Relaxed surfaces of Mo3Ni2O8 (P63mc)

Miller indices refer to the conventional cell with roughly a = 5.7 Å, c = 9.8 Å. A slab's termination, or an adsorbate's site, needn't be the most stable one. Unless it was free, the lattice is the bulk crystal's, which may come from another functional.

A (11-20) slab (18 Mo, 12 Ni and 48 O atoms, net moment 24 μB), relaxed in r2SCAN+rVV10:
78
Lattice="9.8644 0 0 0 9.8942 0 0 0 23.1997" pbc="T T F"
O 1.49 4.344 7.198
O 6.422 5.55 7.198
O 4.218 3.083 7.697
O 9.151 6.812 7.697
Mo 5.495 4.479 8.369
Mo 0.563 5.415 8.369
O 6.606 2.895 8.509
O 1.674 6.999 8.509
Mo 2.545 3.661 8.731
O 8.695 4.588 8.656
O 3.763 5.306 8.656
Mo 7.477 6.233 8.731
O 1.539 1.945 8.797
O 6.472 7.949 8.797
O 3.822 0.19 8.897
Ni 9.591 1.467 8.911
Ni 5.09 1.66 8.881
Ni 0.158 8.234 8.881
Ni 4.659 8.427 8.911
O 8.754 9.704 8.897
Mo 7.345 4.024 9.965
Mo 2.413 5.87 9.965
O 6.326 0.681 10.124
O 3.721 2.629 10.114
O 1.087 4.313 10.089
O 6.02 5.581 10.089
O 8.653 7.266 10.114
O 1.394 9.213 10.124
Mo 2.58 0.848 10.312
O 8.639 2.396 10.295
O 3.707 7.498 10.295
Mo 7.512 9.046 10.312
O 3.957 0.139 11.6
Mo 7.475 1.277 11.6
O 1.457 1.861 11.6
O 6.371 3.132 11.6
Ni 0.1 3.289 11.6
Ni 4.489 3.56 11.6
O 8.387 4.733 11.6
O 3.455 5.161 11.6
Ni 9.421 6.334 11.6
Ni 5.033 6.605 11.6
O 1.439 6.762 11.6
O 6.389 8.033 11.6
Mo 2.543 8.617 11.6
O 8.889 9.755 11.6
Mo 2.58 0.848 12.888
O 8.639 2.396 12.905
O 3.707 7.498 12.905
Mo 7.512 9.046 12.888
O 6.326 0.681 13.076
O 3.721 2.629 13.085
O 1.087 4.313 13.111
O 6.02 5.581 13.111
O 8.653 7.266 13.085
O 1.394 9.213 13.076
Mo 7.345 4.024 13.235
Mo 2.413 5.87 13.235
O 3.822 0.19 14.302
Ni 9.591 1.467 14.289
Ni 5.09 1.66 14.319
Ni 0.158 8.234 14.319
Ni 4.659 8.427 14.289
O 8.754 9.704 14.302
O 1.539 1.945 14.402
O 6.472 7.949 14.402
Mo 2.545 3.661 14.469
O 8.695 4.588 14.543
O 3.763 5.306 14.543
Mo 7.477 6.233 14.469
O 6.606 2.895 14.691
O 1.674 6.999 14.691
Mo 5.495 4.479 14.831
Mo 0.563 5.415 14.831
O 4.218 3.083 15.503
O 9.151 6.812 15.503
O 1.49 4.344 16.001
O 6.422 5.55 16.001

A (11-20) slab with CO added as an adsorbate (1 C, 18 Mo, 12 Ni and 49 O atoms, net moment 24 μB), relaxed in r2SCAN+rVV10 with the first 46 atoms held:
80
Lattice="9.8644 0 0 0 9.8942 0 0 0 23.1997" pbc="T T F"
O 1.49 4.344 5.948
O 6.422 5.55 5.948
O 4.218 3.083 6.447
O 9.151 6.812 6.447
Mo 5.495 4.479 7.119
Mo 0.563 5.415 7.119
O 6.606 2.895 7.259
O 1.674 6.999 7.259
O 8.695 4.588 7.406
O 3.763 5.306 7.406
O 1.539 1.945 7.547
Mo 2.545 3.661 7.481
Mo 7.477 6.233 7.481
O 6.472 7.949 7.547
O 3.822 0.19 7.647
Ni 5.09 1.66 7.631
Ni 0.158 8.234 7.631
O 8.754 9.704 7.647
Ni 9.591 1.467 7.661
Ni 4.659 8.427 7.661
Mo 7.345 4.024 8.715
Mo 2.413 5.87 8.715
O 1.087 4.313 8.839
O 6.02 5.581 8.839
O 6.326 0.681 8.874
O 3.721 2.629 8.864
O 8.653 7.266 8.864
O 1.394 9.213 8.874
O 8.639 2.396 9.045
O 3.707 7.498 9.045
Mo 2.58 0.848 9.062
Mo 7.512 9.046 9.062
O 3.957 0.139 10.35
Mo 7.475 1.277 10.35
O 1.457 1.861 10.35
O 6.371 3.132 10.35
Ni 0.1 3.289 10.35
Ni 4.489 3.56 10.35
O 8.387 4.733 10.35
O 3.455 5.161 10.35
Ni 9.421 6.334 10.35
Ni 5.033 6.605 10.35
O 1.439 6.762 10.35
O 6.389 8.033 10.35
Mo 2.543 8.617 10.35
O 8.889 9.755 10.35
Mo 2.586 0.844 11.644
Mo 7.501 9.044 11.638
O 8.641 2.394 11.656
O 3.724 7.51 11.662
O 6.318 0.677 11.823
O 3.72 2.633 11.836
O 8.657 7.261 11.835
O 1.392 9.211 11.824
O 1.092 4.321 11.86
O 6.009 5.568 11.853
Mo 7.345 4.017 11.981
Mo 2.417 5.875 11.985
Ni 9.594 1.462 13.035
O 3.789 0.2 13.062
Ni 5.074 1.643 13.065
O 6.474 7.936 13.122
Ni 0.155 8.235 13.065
O 8.75 9.703 13.054
O 1.537 1.957 13.153
Mo 2.548 3.666 13.22
Mo 7.463 6.242 13.207
Ni 4.508 8.299 13.236
O 8.697 4.599 13.271
O 3.763 5.322 13.313
O 6.591 2.892 13.427
O 1.686 7.011 13.45
Mo 5.495 4.487 13.578
Mo 0.559 5.431 13.575
O 4.211 3.084 14.253
O 9.151 6.818 14.254
O 1.474 4.349 14.743
O 6.423 5.557 14.756
C 4.695 8.388 15.11
O 4.846 8.462 16.224

A (11-20) slab with CO added as an adsorbate (1 C, 18 Mo, 12 Ni and 49 O atoms, net moment 24 μB), relaxed in r2SCAN+rVV10 with the first 46 atoms held:
80
Lattice="9.8644 0 0 0 9.8942 0 0 0 23.1997" pbc="T T F"
O 1.49 4.344 5.948
O 6.422 5.55 5.948
O 4.218 3.083 6.447
O 9.151 6.812 6.447
Mo 5.495 4.479 7.119
Mo 0.563 5.415 7.119
O 6.606 2.895 7.259
O 1.674 6.999 7.259
O 8.695 4.588 7.406
O 3.763 5.306 7.406
O 1.539 1.945 7.547
Mo 2.545 3.661 7.481
Mo 7.477 6.233 7.481
O 6.472 7.949 7.547
O 3.822 0.19 7.647
Ni 5.09 1.66 7.631
Ni 0.158 8.234 7.631
O 8.754 9.704 7.647
Ni 9.591 1.467 7.661
Ni 4.659 8.427 7.661
Mo 7.345 4.024 8.715
Mo 2.413 5.87 8.715
O 1.087 4.313 8.839
O 6.02 5.581 8.839
O 6.326 0.681 8.874
O 3.721 2.629 8.864
O 8.653 7.266 8.864
O 1.394 9.213 8.874
O 8.639 2.396 9.045
O 3.707 7.498 9.045
Mo 2.58 0.848 9.062
Mo 7.512 9.046 9.062
O 3.957 0.139 10.35
Mo 7.475 1.277 10.35
O 1.457 1.861 10.35
O 6.371 3.132 10.35
Ni 0.1 3.289 10.35
Ni 4.489 3.56 10.35
O 8.387 4.733 10.35
O 3.455 5.161 10.35
Ni 9.421 6.334 10.35
Ni 5.033 6.605 10.35
O 1.439 6.762 10.35
O 6.389 8.033 10.35
Mo 2.543 8.617 10.35
O 8.889 9.755 10.35
Mo 2.59 0.858 11.636
Mo 7.503 9.049 11.643
O 8.639 2.382 11.672
O 3.706 7.504 11.652
O 6.315 0.684 11.819
O 3.738 2.632 11.837
O 6.019 5.576 11.85
O 8.648 7.253 11.833
O 1.386 9.231 11.828
O 1.102 4.313 11.866
Mo 7.349 4.019 11.975
Mo 2.42 5.876 11.988
Ni 4.647 8.421 13.044
O 3.823 0.187 13.057
Ni 9.629 1.434 13.082
Ni 5.088 1.657 13.066
O 1.6 1.964 13.141
Ni 0.158 8.232 13.06
O 8.698 9.65 13.06
Mo 2.571 3.675 13.232
Mo 7.47 6.238 13.208
O 6.454 7.936 13.154
O 8.698 4.6 13.27
O 3.775 5.334 13.311
O 6.596 2.898 13.426
O 1.681 7.009 13.448
Mo 5.504 4.496 13.58
Mo 0.565 5.427 13.572
O 4.221 3.096 14.261
O 9.157 6.813 14.252
C 8.962 2.114 14.712
O 1.47 4.331 14.744
O 6.446 5.535 14.761
O 8.597 2.405 15.737

A (11-20) slab with CO added as an adsorbate (1 C, 18 Mo, 12 Ni and 49 O atoms, net moment 20 μB), relaxed in r2SCAN+rVV10 with the first 46 atoms held:
80
Lattice="9.8644 0 0 0 9.8942 0 0 0 23.1997" pbc="T T F"
O 1.49 4.344 5.948
O 6.422 5.55 5.948
O 4.218 3.083 6.447
O 9.151 6.812 6.447
Mo 5.495 4.479 7.119
Mo 0.563 5.415 7.119
O 6.606 2.895 7.259
O 1.674 6.999 7.259
O 8.695 4.588 7.406
O 3.763 5.306 7.406
O 1.539 1.945 7.547
Mo 2.545 3.661 7.481
Mo 7.477 6.233 7.481
O 6.472 7.949 7.547
O 3.822 0.19 7.647
Ni 5.09 1.66 7.631
Ni 0.158 8.234 7.631
O 8.754 9.704 7.647
Ni 9.591 1.467 7.661
Ni 4.659 8.427 7.661
Mo 7.345 4.024 8.715
Mo 2.413 5.87 8.715
O 1.087 4.313 8.839
O 6.02 5.581 8.839
O 6.326 0.681 8.874
O 3.721 2.629 8.864
O 8.653 7.266 8.864
O 1.394 9.213 8.874
O 8.639 2.396 9.045
O 3.707 7.498 9.045
Mo 2.58 0.848 9.062
Mo 7.512 9.046 9.062
O 3.957 0.139 10.35
Mo 7.475 1.277 10.35
O 1.457 1.861 10.35
O 6.371 3.132 10.35
Ni 0.1 3.289 10.35
Ni 4.489 3.56 10.35
O 8.387 4.733 10.35
O 3.455 5.161 10.35
Ni 9.421 6.334 10.35
Ni 5.033 6.605 10.35
O 1.439 6.762 10.35
O 6.389 8.033 10.35
Mo 2.543 8.617 10.35
O 8.889 9.755 10.35
Mo 2.581 0.851 11.635
O 8.638 2.404 11.649
Mo 7.521 9.039 11.639
O 3.708 7.498 11.652
O 6.327 0.679 11.82
O 3.724 2.625 11.835
O 1.402 9.221 11.838
O 1.099 4.303 11.862
O 6.025 5.591 11.858
O 8.661 7.266 11.852
Mo 7.348 4.031 11.98
Mo 2.419 5.865 11.982
Ni 9.596 1.474 13.018
Ni 4.659 8.424 13.035
O 3.821 0.186 13.063
Ni 5.092 1.657 13.065
O 8.716 9.738 13.052
O 1.544 1.936 13.157
Mo 2.56 3.663 13.221
Mo 7.49 6.252 13.202
O 6.471 7.954 13.161
O 8.697 4.603 13.277
O 3.77 5.311 13.307
Ni 0.25 8.379 13.307
O 6.6 2.903 13.429
O 1.711 6.977 13.457
Mo 5.508 4.498 13.586
Mo 0.566 5.426 13.568
O 4.22 3.088 14.251
O 9.175 6.816 14.271
O 1.473 4.332 14.735
O 6.444 5.552 14.755
C 1.079 9.217 14.86
O 1.574 9.535 15.82

A (11-20) slab with CO added as an adsorbate (1 C, 18 Mo, 12 Ni and 49 O atoms, net moment 22 μB), relaxed in r2SCAN+rVV10 with the first 46 atoms held:
80
Lattice="9.8644 0 0 0 9.8942 0 0 0 23.1997" pbc="T T F"
O 1.49 4.344 5.948
O 6.422 5.55 5.948
O 4.218 3.083 6.447
O 9.151 6.812 6.447
Mo 5.495 4.479 7.119
Mo 0.563 5.415 7.119
O 6.606 2.895 7.259
O 1.674 6.999 7.259
O 8.695 4.588 7.406
O 3.763 5.306 7.406
O 1.539 1.945 7.547
Mo 2.545 3.661 7.481
Mo 7.477 6.233 7.481
O 6.472 7.949 7.547
O 3.822 0.19 7.647
Ni 5.09 1.66 7.631
Ni 0.158 8.234 7.631
O 8.754 9.704 7.647
Ni 9.591 1.467 7.661
Ni 4.659 8.427 7.661
Mo 7.345 4.024 8.715
Mo 2.413 5.87 8.715
O 1.087 4.313 8.839
O 6.02 5.581 8.839
O 6.326 0.681 8.874
O 3.721 2.629 8.864
O 8.653 7.266 8.864
O 1.394 9.213 8.874
O 8.639 2.396 9.045
O 3.707 7.498 9.045
Mo 2.58 0.848 9.062
Mo 7.512 9.046 9.062
O 3.957 0.139 10.35
Mo 7.475 1.277 10.35
O 1.457 1.861 10.35
O 6.371 3.132 10.35
Ni 0.1 3.289 10.35
Ni 4.489 3.56 10.35
O 8.387 4.733 10.35
O 3.455 5.161 10.35
Ni 9.421 6.334 10.35
Ni 5.033 6.605 10.35
O 1.439 6.762 10.35
O 6.389 8.033 10.35
Mo 2.543 8.617 10.35
O 8.889 9.755 10.35
Mo 2.548 0.892 11.595
O 8.64 2.404 11.646
O 3.66 7.486 11.629
Mo 7.54 9.054 11.663
O 6.341 0.682 11.843
O 3.743 2.575 11.834
O 8.71 7.279 11.85
O 1.416 9.23 11.845
O 1.102 4.29 11.858
O 6.054 5.649 11.919
Mo 7.363 4.046 12.002
Mo 2.409 5.853 11.978
Ni 5.025 7.919 12.734
Ni 9.582 1.505 13.048
O 8.793 9.728 13.048
Ni 5.158 1.686 13.084
O 1.539 1.945 13.128
Ni 0.186 8.248 13.096
O 3.762 0.289 13.234
Mo 2.564 3.652 13.219
O 8.737 4.531 13.333
O 3.784 5.28 13.252
Mo 7.573 6.233 13.288
O 6.718 7.973 13.333
O 1.666 6.972 13.412
O 6.64 2.905 13.462
Mo 5.528 4.493 13.612
Mo 0.595 5.368 13.597
C 4.137 9.039 13.836
O 4.259 3.088 14.247
O 9.205 6.781 14.293
O 1.559 4.322 14.768
O 6.47 5.522 14.79
O 3.929 8.756 14.976

A (11-20) slab (18 Mo, 12 Ni and 48 O atoms, net moment 24 μB), relaxed in HSE06+D4 with the first 46 atoms held:
78
Lattice="9.8644 0 0 0 9.8942 0 0 0 23.1997" pbc="T T F"
O 1.49 4.344 5.948
O 6.422 5.55 5.948
O 4.218 3.083 6.447
O 9.151 6.812 6.447
Mo 5.495 4.479 7.119
Mo 0.563 5.415 7.119
O 6.606 2.895 7.259
O 1.674 6.999 7.259
O 8.695 4.588 7.406
O 3.763 5.306 7.406
O 1.539 1.945 7.547
Mo 2.545 3.661 7.481
Mo 7.477 6.233 7.481
O 6.472 7.949 7.547
O 3.822 0.19 7.647
Ni 5.09 1.66 7.631
Ni 0.158 8.234 7.631
O 8.754 9.704 7.647
Ni 9.591 1.467 7.661
Ni 4.659 8.427 7.661
Mo 7.345 4.024 8.715
Mo 2.413 5.87 8.715
O 1.087 4.313 8.839
O 6.02 5.581 8.839
O 6.326 0.681 8.874
O 3.721 2.629 8.864
O 8.653 7.266 8.864
O 1.394 9.213 8.874
O 8.639 2.396 9.045
O 3.707 7.498 9.045
Mo 2.58 0.848 9.062
Mo 7.512 9.046 9.062
O 3.957 0.139 10.35
Mo 7.475 1.277 10.35
O 1.457 1.861 10.35
O 6.371 3.132 10.35
Ni 0.1 3.289 10.35
Ni 4.489 3.56 10.35
O 8.387 4.733 10.35
O 3.455 5.161 10.35
Ni 9.421 6.334 10.35
Ni 5.033 6.605 10.35
O 1.439 6.762 10.35
O 6.389 8.033 10.35
Mo 2.543 8.617 10.35
O 8.889 9.755 10.35
Mo 2.581 0.855 11.606
Mo 7.514 9.04 11.606
O 8.601 2.396 11.669
O 3.669 7.498 11.669
O 6.346 0.666 11.807
O 3.707 2.628 11.834
O 8.64 7.266 11.834
O 1.414 9.228 11.807
O 1.092 4.335 11.88
O 6.024 5.559 11.88
Mo 7.34 4.036 11.989
Mo 2.408 5.858 11.989
O 3.814 0.197 13.032
Ni 9.592 1.46 13.031
Ni 4.66 8.435 13.031
O 8.746 9.697 13.032
Ni 5.089 1.655 13.067
O 1.549 1.96 13.121
O 6.481 7.934 13.121
Ni 0.157 8.24 13.067
Mo 2.547 3.674 13.204
Mo 7.479 6.22 13.204
O 8.694 4.613 13.258
O 3.761 5.281 13.258
O 6.613 2.923 13.424
O 1.681 6.971 13.424
Mo 5.509 4.489 13.579
Mo 0.577 5.405 13.579
O 4.237 3.112 14.237
O 9.169 6.782 14.237
O 1.493 4.346 14.737
O 6.426 5.548 14.737
